Relaxed crystal structures

BiThO (P4/nmm), relaxed in r2SCAN+rVV10:
{"group": "P4/nmm", "origin": 2, "cell": {"a": 4.093, "c": 7.969}, "sites": [["Th", "2c", 0.25, 0.25, 0.1611], ["Bi", "2c", 0.25, 0.25, 0.6168], ["O", "2a", 0.75, 0.25, 0]]}

YBiO (P4/nmm), relaxed in r2SCAN+rVV10:
{"group": "P4/nmm", "origin": 2, "cell": {"a": 4.209, "c": 7.223}, "sites": [["Y", "2c", 0.25, 0.25, 0.126], ["Bi", "2c", 0.25, 0.25, 0.5699], ["O", "2a", 0.75, 0.25, 0]]}

LaBiO (P4/nmm), relaxed in r2SCAN+rVV10:
{"group": "P4/nmm", "origin": 2, "cell": {"a": 4.298, "c": 7.928}, "sites": [["La", "2c", 0.25, 0.25, 0.1386], ["Bi", "2c", 0.25, 0.25, 0.5632], ["O", "2a", 0.75, 0.25, 0]]}

Nb2Bi2O (I4/mmm), relaxed in r2SCAN+rVV10:
{"group": "I4/mmm", "cell": {"a": 4.106, "c": 13.955}, "sites": [["Nb", "4c", 0, 0.5, 0], ["O", "2a", 0, 0, 0], ["Bi", "4e", 0, 0, 0.3395]]}

BiRe2O6 (C2/c), relaxed in r2SCAN+rVV10:
{"group": "C2/c", "cell": {"a": 16.005, "b": 4.917, "c": 5.512, "beta": 87.35}, "sites": [["Bi", "4e", 0, 0.7719, 0.25], ["Re", "8f", 0.3187, 0.2358, 0.8885], ["O", "8f", 0.2845, 0.4779, 0.1709], ["O", "8f", 0.3612, 0.9708, 0.1098], ["O", "8f", 0.4295, 0.4042, 0.9172]]}

BiMo2O6 (C2/c), relaxed in r2SCAN:
{"group": "C2/c", "cell": {"a": 16.488, "b": 4.925, "c": 5.607, "beta": 90}, "sites": [["Bi", "4e", 0, 0.7864, 0.25], ["Mo", "8f", 0.3196, 0.2324, 0.8932], ["O", "8f", 0.2824, 0.4759, 0.1687], ["O", "8f", 0.3576, 0.9795, 0.1132], ["O", "8f", 0.4291, 0.4107, 0.9182]]}

Lu2BiO2 (I4/mmm), relaxed in r2SCAN+rVV10:
{"group": "I4/mmm", "cell": {"a": 3.775, "c": 13.124}, "sites": [["Lu", "4e", 0, 0, 0.332], ["O", "4d", 0, 0.5, 0.25], ["Bi", "2a", 0, 0, 0]]}

Lu2BiO2 (P-3m1), relaxed in r2SCAN+rVV10:
{"group": "P-3m1", "cell": {"a": 3.705, "c": 7.6}, "sites": [["Lu", "2d", "1/3", "2/3", 0.3157], ["O", "2d", "1/3", "2/3", 0.6128], ["Bi", "1a", 0, 0, 0]]}

Lu2BiO2 (Amm2), relaxed in r2SCAN+rVV10:
{"group": "Amm2", "cell": {"a": 3.885, "b": 3.752, "c": 13.6}, "sites": [["Lu", "2a", 0, 0, 0.078], ["Lu", "2b", 0.5, 0, 0.4233], ["O", "2a", 0, 0, 0.4911], ["O", "2b", 0.5, 0, 0.0027], ["Bi", "2b", 0.5, 0, 0.732]]}
